Relaxed structures: Ge0.875Sn0.125/Si on Si0.03Ge0.97(001)

Each layer is strained to the substrate's lattice, and an alloy is one quasirandom cell.

Bulk Ge0.875Sn0.125, strained in its (001) plane (28 Ge and 4 Sn atoms), relaxed in r2SCAN+rVV10:
32
Lattice="7.9818 0 0 0 7.9818 0 0 0 11.7174" pbc="T T T"
Ge 0.021 0.006 0.732
Ge 0.035 3.993 0.75
Ge 3.974 7.92 0.838
Ge 3.961 4.052 0.856
Ge 1.964 4.004 2.22
Ge 6.02 4.019 2.198
Ge 6.02 7.949 2.198
Ge 1.965 7.967 2.224
Ge 1.913 2.01 3.566
Ge 6.073 1.993 3.585
Ge 1.98 5.966 3.663
Ge 6.004 5.983 3.685
Ge 0.034 2.013 5.072
Sn 3.966 2.007 5.086
Ge 0.019 5.968 5.097
Ge 3.974 5.96 5.11
Ge 0.021 3.995 6.544
Ge 0.098 7.979 6.458
Ge 3.875 7.897 6.568
Ge 3.978 4.056 6.652
Sn 6.013 0.05 7.971
Ge 6.024 3.962 7.984
Ge 1.95 7.945 8.048
Ge 1.965 4.021 8.06
Ge 1.916 1.991 9.434
Ge 6.081 2.09 9.505
Sn 5.987 5.916 9.641
Ge 1.971 5.985 9.554
Ge 0.024 2.015 10.99
Sn 3.981 2.008 10.996
Ge 0.099 5.978 11.09
Ge 3.875 5.973 11.105

A superlattice of the two layers (43 Ge, 48 Si and 5 Sn atoms), relaxed in r2SCAN:
96
Lattice="7.9818 0 0 0 7.9818 0 0 0 33.384" pbc="T T T"
Ge 4.009 3.99 0.741
Ge 7.965 4.017 0.71
Ge 7.978 7.951 0.729
Ge 3.999 7.978 0.76
Ge 1.981 4.017 2.112
Ge 6.003 4.003 2.186
Ge 1.982 7.953 2.164
Ge 6.005 7.962 2.189
Ge 1.912 2.021 3.486
Ge 6.075 1.992 3.581
Ge 2.008 5.955 3.606
Ge 5.979 5.981 3.653
Ge 0.051 2.016 5.037
Sn 3.946 2.01 5.049
Ge 0.025 5.964 5.037
Ge 3.97 5.956 5.096
Ge 0.104 7.972 6.419
Ge 0.026 4.001 6.511
Ge 3.867 7.903 6.542
Ge 3.974 4.05 6.633
Sn 6.014 0.051 7.944
Ge 1.963 4.023 8.041
Ge 6.027 3.964 7.961
Ge 1.947 7.943 8.028
Ge 1.914 1.992 9.416
Ge 6.082 2.092 9.49
Ge 1.971 5.984 9.539
Sn 5.984 5.915 9.631
Ge 0.028 2.019 10.979
Sn 3.977 2.013 10.986
Ge 0.104 5.975 11.082
Ge 3.867 5.969 11.103
Ge 0.023 0.008 12.437
Ge 0.049 3.992 12.473
Ge 3.968 7.922 12.549
Ge 3.943 4.049 12.586
Ge 6.022 4.025 13.899
Ge 6.022 7.949 13.896
Ge 1.958 7.979 13.944
Ge 1.958 3.998 13.992
Ge 1.905 1.985 15.347
Ge 6.074 1.996 15.27
Ge 1.968 5.999 15.409
Ge 6.014 5.988 15.385
Sn 4.01 1.992 16.822
Ge 7.961 1.992 16.822
Ge 3.997 5.992 16.815
Ge 7.976 5.992 16.854
Si 7.972 0.003 18.217
Si 7.975 3.99 18.209
Si 3.997 4.086 18.275
Si 4 7.888 18.283
Si 1.982 4.008 19.549
Si 6 4.012 19.561
Si 1.982 7.966 19.552
Si 6 7.962 19.569
Si 1.999 1.996 20.858
Si 5.984 1.997 20.865
Si 1.972 5.986 20.89
Si 6.011 5.985 20.903
Si 0.002 1.996 22.186
Si 3.99 1.996 22.188
Si 0.003 5.986 22.231
Si 3.989 5.986 22.191
Si 0.002 0.008 23.525
Si 3.991 0.001 23.512
Si 0.002 3.982 23.525
Si 3.991 3.99 23.513
Si 1.999 0.003 24.839
Si 5.985 0.003 24.838
Si 1.999 3.987 24.839
Si 5.985 3.987 24.838
Si 1.999 1.995 26.16
Si 5.985 1.995 26.161
Si 1.997 5.985 26.156
Si 5.988 5.985 26.157
Si 0.003 1.995 27.478
Si 3.991 1.995 27.478
Si 0.003 5.985 27.479
Si 3.991 5.985 27.478
Si 0.004 0 28.798
Si 3.99 0.002 28.794
Si 0.003 3.989 28.802
Si 3.991 3.987 28.798
Si 2 0.001 30.121
Si 5.985 0.002 30.109
Si 2 3.987 30.124
Si 5.985 3.986 30.117
Si 5.988 1.989 31.442
Si 2.005 5.986 31.438
Si 5.979 5.99 31.421
Si 1.997 1.992 31.453
Si 7.974 5.989 32.718
Si 3.999 1.989 32.766
Si 7.978 1.989 32.767
Si 4.002 5.989 32.761
